Relaxed structures from a DFT study of an adlayer of atomic Si on Ir(211)

They can include metastable forms and reference structures, such as a clean host or a free molecule. Learned potentials proposed many of the starting structures, and made any amorphous part.

A slab (Ir72Si24), relaxed in rev-vdW-DF2 with the first 36 atoms held:
96
Lattice="10.5678 0 0 -2.1136 10.3543 0 0 0 25" pbc="T T F"
Ir 9.511 0.863 6
Ir 7.397 2.589 6
Ir 5.284 4.314 6
Ir 3.17 6.04 6
Ir 1.057 7.766 6
Ir -1.057 9.492 6
Ir 3.523 0 6.788
Ir 1.409 1.726 6.788
Ir -0.705 3.451 6.788
Ir 7.75 5.177 6.788
Ir 5.636 6.903 6.788
Ir 3.523 8.629 6.788
Ir 5.988 0.863 7.575
Ir 3.875 2.589 7.575
Ir 1.761 4.314 7.575
Ir -0.352 6.04 7.575
Ir 8.102 7.766 7.575
Ir 5.988 9.492 7.575
Ir 0 0 8.363
Ir 8.454 1.726 8.363
Ir 6.341 3.451 8.363
Ir 4.227 5.177 8.363
Ir 2.114 6.903 8.363
Ir 0 8.629 8.363
Ir 2.466 0.863 9.151
Ir 0.352 2.589 9.151
Ir 8.806 4.314 9.151
Ir 6.693 6.04 9.151
Ir 4.579 7.766 9.151
Ir 2.466 9.492 9.151
Ir 7.045 0 9.938
Ir 4.932 1.726 9.938
Ir 2.818 3.451 9.938
Ir 0.705 5.177 9.938
Ir -1.409 6.903 9.938
Ir 7.045 8.629 9.938
Ir 9.502 0.856 10.668
Ir 7.388 2.582 10.668
Ir 5.274 4.308 10.668
Ir 3.161 6.034 10.668
Ir 1.047 7.759 10.668
Ir -1.066 9.485 10.668
Ir 1.419 1.711 11.498
Ir -0.694 3.437 11.498
Ir 7.76 5.163 11.498
Ir 5.647 6.888 11.498
Ir 3.533 8.614 11.498
Ir 1.419 10.34 11.498
Ir 5.984 0.855 12.271
Ir 3.87 2.58 12.271
Ir 1.757 4.306 12.271
Ir -0.357 6.032 12.271
Ir 8.098 7.758 12.271
Ir 5.984 9.483 12.271
Ir 0.011 0.012 13.048
Ir 8.465 1.737 13.048
Ir 6.351 3.463 13.048
Ir 4.238 5.189 13.048
Ir 2.125 6.915 13.048
Ir 0.011 8.641 13.047
Ir 2.476 0.811 13.992
Ir 0.363 2.536 13.993
Ir 8.818 4.262 13.991
Ir 6.704 5.988 13.992
Ir 4.59 7.713 13.992
Ir 2.476 9.439 13.992
Ir 7.033 0.101 14.772
Ir 4.919 1.827 14.773
Ir 2.806 3.553 14.772
Ir 0.693 5.279 14.773
Ir -1.421 7.005 14.771
Ir 7.034 8.731 14.774
Si 9.405 0.821 15.113
Si 7.292 2.546 15.113
Si 5.178 4.271 15.113
Si 3.064 5.997 15.113
Si 0.95 7.723 15.113
Si -1.163 9.448 15.113
Si 1.647 1.718 16.088
Si -0.467 3.447 16.088
Si 7.987 5.17 16.087
Si 5.873 6.896 16.088
Si 3.759 8.623 16.088
Si 1.647 10.349 16.088
Si 5.898 1.073 16.938
Si 3.783 2.799 16.938
Si 1.67 4.524 16.937
Si -0.445 6.251 16.938
Si 8.014 7.976 16.937
Si 5.896 9.699 16.938
Si 9.365 1.472 17.49
Si 7.253 3.196 17.491
Si 5.139 4.923 17.49
Si 3.026 6.646 17.491
Si 0.911 8.376 17.49
Si -1.204 10.1 17.491

A slab (Ir72Si24), relaxed in rev-vdW-DF2 with the first 36 atoms held:
96
Lattice="10.5678 0 0 -2.1136 10.3543 0 0 0 25" pbc="T T F"
Ir 9.511 0.863 6
Ir 7.397 2.589 6
Ir 5.284 4.314 6
Ir 3.17 6.04 6
Ir 1.057 7.766 6
Ir -1.057 9.492 6
Ir 3.523 0 6.788
Ir 1.409 1.726 6.788
Ir -0.705 3.451 6.788
Ir 7.75 5.177 6.788
Ir 5.636 6.903 6.788
Ir 3.523 8.629 6.788
Ir 5.988 0.863 7.575
Ir 3.875 2.589 7.575
Ir 1.761 4.314 7.575
Ir -0.352 6.04 7.575
Ir 8.102 7.766 7.575
Ir 5.988 9.492 7.575
Ir 0 0 8.363
Ir 8.454 1.726 8.363
Ir 6.341 3.451 8.363
Ir 4.227 5.177 8.363
Ir 2.114 6.903 8.363
Ir 0 8.629 8.363
Ir 2.466 0.863 9.151
Ir 0.352 2.589 9.151
Ir 8.806 4.314 9.151
Ir 6.693 6.04 9.151
Ir 4.579 7.766 9.151
Ir 2.466 9.492 9.151
Ir 7.045 0 9.938
Ir 4.932 1.726 9.938
Ir 2.818 3.451 9.938
Ir 0.705 5.177 9.938
Ir -1.409 6.903 9.938
Ir 7.045 8.629 9.938
Ir 1.046 7.749 10.63
Ir 9.503 0.857 10.665
Ir 7.388 2.581 10.653
Ir 5.281 4.299 10.657
Ir 3.159 6.032 10.676
Ir -1.068 9.484 10.68
Ir 1.402 1.719 11.508
Ir -0.703 3.454 11.502
Ir 7.752 5.178 11.494
Ir 5.636 6.904 11.502
Ir 3.521 8.616 11.486
Ir 1.405 10.347 11.482
Ir 6 0.859 12.271
Ir 3.867 2.583 12.283
Ir 1.755 4.299 12.296
Ir -0.347 6.047 12.313
Ir 8.098 7.768 12.297
Ir 5.985 9.478 12.276
Ir 8.464 1.748 13.044
Ir 6.374 3.477 13.043
Ir 4.25 5.173 13.022
Ir 2.065 6.917 13.003
Ir 0.026 8.597 12.977
Ir 10.518 0.01 13.063
Ir 2.442 9.455 13.849
Ir 2.439 0.825 14.005
Ir 8.848 4.36 13.962
Ir 6.692 6.086 14.008
Ir 4.53 7.737 14.033
Ir 0.38 2.587 14.085
Ir 7.06 0.004 14.682
Ir 4.949 1.705 14.662
Ir -1.387 7.06 14.832
Si 3.037 5.957 14.923
Si -1.067 9.396 14.914
Ir 2.935 3.558 15.014
Si 9.357 0.981 15.134
Si 7.25 2.433 15.087
Si 5.271 4.166 15.061
Ir 0.754 5.492 15.12
Ir 7.221 9.002 15.553
Si 7.777 5.192 15.927
Si 3.299 8.525 15.927
Si 1.46 10.286 15.931
Si 1.458 1.697 16.044
Si -0.567 3.656 15.977
Si 5.642 6.934 15.977
Si 0.007 8.28 16.784
Si 1.938 6.761 16.964
Si 4.821 1.75 17.118
Si 4.057 5.111 17.065
Si 4.333 10.318 17.075
Si 8.496 2.259 17.222
Si 6.415 3.697 17.289
Si -1.617 10.109 17.256
Si 9.105 6.53 17.371
Si 2.738 3.094 17.505
Si 0.54 4.965 17.674
Si 6.98 7.675 17.78
Si 6.59 10.028 17.753

A slab (Ir72Si25), relaxed in rev-vdW-DF2 with the first 36 atoms held:
97
Lattice="10.5678 0 0 -2.1136 10.3543 0 0 0 25" pbc="T T F"
Ir 9.511 0.863 6
Ir 7.397 2.589 6
Ir 5.284 4.314 6
Ir 3.17 6.04 6
Ir 1.057 7.766 6
Ir -1.057 9.492 6
Ir 3.523 0 6.788
Ir 1.409 1.726 6.788
Ir -0.705 3.451 6.788
Ir 7.75 5.177 6.788
Ir 5.636 6.903 6.788
Ir 3.523 8.629 6.788
Ir 5.988 0.863 7.575
Ir 3.875 2.589 7.575
Ir 1.761 4.314 7.575
Ir -0.352 6.04 7.575
Ir 8.102 7.766 7.575
Ir 5.988 9.492 7.575
Ir 0 0 8.363
Ir 8.454 1.726 8.363
Ir 6.341 3.451 8.363
Ir 4.227 5.177 8.363
Ir 2.114 6.903 8.363
Ir 0 8.629 8.363
Ir 2.466 0.863 9.151
Ir 0.352 2.589 9.151
Ir 8.806 4.314 9.151
Ir 6.693 6.04 9.151
Ir 4.579 7.766 9.151
Ir 2.466 9.492 9.151
Ir 7.045 0 9.938
Ir 4.932 1.726 9.938
Ir 2.818 3.451 9.938
Ir 0.705 5.177 9.938
Ir -1.409 6.903 9.938
Ir 7.045 8.629 9.938
Ir 9.508 0.859 10.666
Ir 7.396 2.579 10.669
Ir 5.279 4.305 10.667
Ir 3.161 6.029 10.671
Ir 1.049 7.759 10.667
Ir -1.065 9.488 10.669
Ir 1.406 1.723 11.516
Ir 9.861 3.448 11.516
Ir 7.748 5.177 11.503
Ir 5.633 6.897 11.499
Ir 3.517 8.624 11.499
Ir 1.409 10.352 11.503
Ir 5.985 0.861 12.262
Ir 3.871 2.582 12.275
Ir 1.752 4.303 12.283
Ir -0.358 6.035 12.276
Ir 8.1 7.762 12.262
Ir 5.989 9.492 12.26
Ir 0.016 0.026 13.048
Ir 8.476 1.747 13.048
Ir 6.359 3.47 13.032
Ir 4.235 5.183 13.037
Ir 2.118 6.912 13.037
Ir 0.014 8.651 13.033
Ir 2.45 0.814 14.041
Ir 8.761 4.288 14.042
Ir 4.532 7.708 14.002
Ir 6.626 5.983 14.052
Ir 2.425 9.416 14.051
Ir 0.275 2.493 14.216
Ir 7.076 0.037 14.648
Ir 7.075 8.666 14.648
Ir 4.995 1.793 14.721
Ir 2.872 3.514 14.707
Ir 0.754 5.243 14.707
Ir -1.357 6.978 14.722
Si 7.323 2.442 15.108
Si 5.208 4.183 15.148
Si 3.073 5.922 15.139
Si 0.942 7.665 15.147
Si -1.186 9.389 15.108
Si 9.377 0.698 15.201
Si 5.698 7.042 16.048
Si 3.647 8.717 16.048
Si 3.67 0.11 16.073
Si 1.603 1.824 16.103
Si -0.647 3.66 16.104
Si 7.827 5.343 16.073
Si 6.672 0.335 17.077
Si 7.449 8.329 17.077
Si 4.812 1.96 17.195
Si 2.803 3.588 17.193
Si 0.842 5.189 17.193
Si -1.155 6.831 17.195
Si 8.191 2.604 17.411
Si 4.339 5.569 17.434
Si 2.477 7.089 17.433
Si -1.2 10.271 17.411
Si 6.236 4.054 17.463
Si 0.613 8.646 17.462
Si 9.089 0.346 17.637
